Relaxed crystal structures

Sc2Ni3 (Cmce), relaxed in r2SCAN:
{"group": "Cmce", "cell": {"a": 4.929, "b": 8.386, "c": 7.227}, "sites": [["Sc", "8f", 0, 0.1594, 0.4043], ["Ni", "4a", 0, 0, 0], ["Ni", "8e", 0.25, 0.4001, 0.25]]}

ErNi5B2 (Immm), relaxed in r2SCAN:
{"group": "Immm", "cell": {"a": 3.436, "b": 6.074, "c": 8.319}, "sites": [["Er", "2a", 0, 0, 0], ["Ni", "2d", 0.5, 0, 0.5], ["Ni", "8l", 0, 0.1923, 0.3418], ["B", "4j", 0.5, 0, 0.2609]]}

Ni15PtGe4 (P4/mmm), relaxed in r2SCAN:
{"group": "P4/mmm", "cell": {"a": 3.558, "c": 17.718}, "sites": [["Ni", "1a", 0, 0, 0], ["Ni", "2e", 0, 0.5, 0.5], ["Ni", "2g", 0, 0, 0.2035], ["Ni", "2g", 0, 0, 0.401], ["Ni", "4i", 0, 0.5, 0.1041], ["Ni", "4i", 0, 0.5, 0.3018], ["Pt", "1c", 0.5, 0.5, 0], ["Ge", "2h", 0.5, 0.5, 0.2026], ["Ge", "2h", 0.5, 0.5, 0.401]]}

Ni2SbTe (P-6m2), relaxed in r2SCAN:
{"group": "P-6m2", "cell": {"a": 3.966, "c": 5.201}, "sites": [["Ni", "2g", 0, 0, 0.2464], ["Sb", "1c", "1/3", "2/3", 0], ["Te", "1f", "2/3", "1/3", 0.5]]}
